Relaxed structures from a DFT study of Li on Zn's site next to Zn on Ga's site in InGaZnO4 (P2/m)

They can include metastable forms and reference structures, such as a clean host or a free molecule. Learned potentials proposed many of the starting structures, and made any amorphous part.

A periodic cell (Ga23In24LiO96Zn24, charge -1, net moment 1 μB), relaxed in HSEsol:
168
Lattice="-9.4319 3.2695 -8.5301 -1.9852 -9.8084 8.5301 -7.6937 6.5389 8.5301" pbc="T T T"
O -11.343 4.882 -5.369
O -8.565 3.277 -5.255
In -7.573 1.63 -4.295
In -10.411 -0.019 -4.215
In -10.414 3.287 -4.168
O -6.61 -0.002 -3.295
O -12.332 3.289 -3.243
O -9.469 -1.652 -3.147
O -9.459 1.628 -3.128
Zn -12.353 -0.011 -1.297
Zn -6.641 0.003 -1.326
Zn -12.36 3.274 -1.277
Zn -6.638 3.263 -1.298
Zn -12.359 6.545 -1.305
Ga -9.481 -1.641 -1.217
Ga -9.478 1.628 -1.2
Ga -3.79 1.64 -1.224
Ga -9.479 4.91 -1.2
Ga -15.212 8.156 -1.221
O -10.399 -3.272 -1.024
O -10.392 -0.008 -1.042
O -4.741 0.087 -0.954
O -10.388 3.27 -1.043
O -7.649 -1.633 -0.91
O -13.366 1.625 -0.926
O -7.646 1.633 -0.902
O -13.367 4.911 -0.907
O -9.485 -4.904 0.93
O -9.484 -1.632 0.913
O -3.667 -1.627 0.944
O -9.476 1.628 0.901
O -15.195 4.901 0.926
O -9.471 4.899 0.901
O -15.184 8.188 0.935
O -12.442 -3.278 1.042
O -12.442 -0.005 1.022
O -1.057 -0.05 0.987
O -3.753 1.668 0.959
O -12.447 3.265 1.004
O -6.735 3.271 1.021
O -12.445 6.545 1.02
O -6.756 -3.265 1.066
O -6.746 -0.007 1.068
Ga -7.647 -4.9 1.22
Zn -4.761 -3.254 1.229
Ga -13.351 -1.642 1.221
Ga -7.647 -1.633 1.225
Zn -4.757 -0.007 1.233
Ga -13.351 1.63 1.218
Ga -7.636 1.631 1.227
Ga -13.361 4.909 1.2
Zn -16.224 6.546 1.23
Zn -10.495 -6.54 1.302
Zn -10.486 -3.268 1.305
Zn -10.485 0.001 1.321
Zn -10.485 3.264 1.296
Ga -1.921 -1.64 1.44
O -13.355 1.631 3.142
O -13.368 4.902 3.117
O -7.644 4.915 3.144
O -13.347 8.178 3.145
O -7.648 -4.916 3.155
O -4.812 -3.243 3.242
O -13.352 -1.631 3.153
O -7.66 -1.634 3.159
O -4.804 -0.009 3.244
O -7.648 1.644 3.152
O -10.525 3.246 3.242
O -16.252 6.544 3.243
O -10.507 6.549 3.246
O -10.522 -3.264 3.275
O -1.914 -1.616 3.283
O -10.52 0.006 3.281
O -16.234 3.261 3.259
O -4.836 3.282 3.283
In -3.839 -4.895 4.199
In -6.698 -3.269 4.237
In -6.701 0.007 4.234
In -3.854 1.634 4.238
In -12.411 3.273 4.246
In -15.264 4.907 4.225
In -12.406 6.534 4.239
In -6.7 -6.541 4.276
In -9.551 -4.904 4.263
In -12.41 -3.265 4.261
In -15.271 -1.632 4.271
In -9.554 -1.629 4.282
In -3.868 -1.63 4.302
In -12.408 0.006 4.271
In -15.267 1.637 4.265
In -9.552 1.654 4.305
In -6.726 3.276 4.308
In -9.566 4.89 4.269
O -2.881 -6.527 5.242
O -14.304 3.275 5.242
O -8.595 -6.547 5.259
O -14.296 -3.274 5.254
O -8.579 -3.275 5.259
O -2.892 -3.285 5.267
O -14.298 0.003 5.264
O -8.578 0.001 5.264
O -8.599 3.284 5.268
O -11.492 4.908 5.276
O -5.757 -8.176 5.375
O -11.454 -4.883 5.399
O -5.748 -4.894 5.362
O -11.471 -1.636 5.382
O -5.773 -1.631 5.375
O -17.186 1.639 5.372
O -11.479 1.635 5.375
O -5.754 1.625 5.367
Zn -2.924 -6.541 7.207
Zn -8.623 -3.265 7.227
Zn -14.337 0.008 7.237
Zn -8.637 0.037 7.232
Li -8.588 3.19 7.204
Zn -14.339 3.265 7.211
Zn -8.61 6.559 7.223
Ga -5.758 -4.897 7.291
Ga -11.468 -1.631 7.314
Ga -5.77 -1.627 7.304
Ga -17.186 1.635 7.299
Ga -11.468 1.636 7.309
Ga -5.776 1.652 7.299
Zn -11.54 4.893 7.268
O -9.553 4.856 7.357
O -6.662 -6.521 7.492
O -12.38 -3.266 7.507
O -6.663 -3.268 7.501
O -18.081 0.004 7.513
O -12.38 -0.007 7.508
O -6.667 0.005 7.504
O -6.647 3.267 7.518
O -3.932 -8.171 7.622
O -9.627 -4.902 7.615
O -3.929 -4.915 7.626
O -15.353 -1.629 7.612
O -9.63 -1.63 7.607
O -15.362 1.639 7.617
O -12.445 3.179 7.58
O -9.658 1.626 7.651
O -11.453 -1.637 9.438
O -5.75 -1.636 9.44
O -5.752 -4.898 9.453
O -14.435 0.005 9.549
O -11.463 1.618 9.521
O -8.718 -3.264 9.551
O -8.714 0.004 9.57
O -8.753 3.335 9.558
Ga -15.337 -1.63 9.743
Ga -9.62 -1.624 9.742
Ga -9.622 1.662 9.685
Ga -3.916 -8.183 9.756
Zn -6.766 -6.527 9.846
Ga -9.62 -4.902 9.756
Zn -12.469 -3.268 9.82
Zn -6.761 -3.267 9.828
Zn -12.472 -0.003 9.822
Zn -6.763 0 9.819
O -9.63 -1.634 11.673
O -9.602 1.656 11.667
O -6.8 -3.265 11.796
O -12.521 -0.008 11.794
In -8.692 -3.267 12.786
In -11.544 -1.634 12.785
In -8.691 0.005 12.767
O -10.574 -3.257 13.786
O -7.745 -4.887 13.909
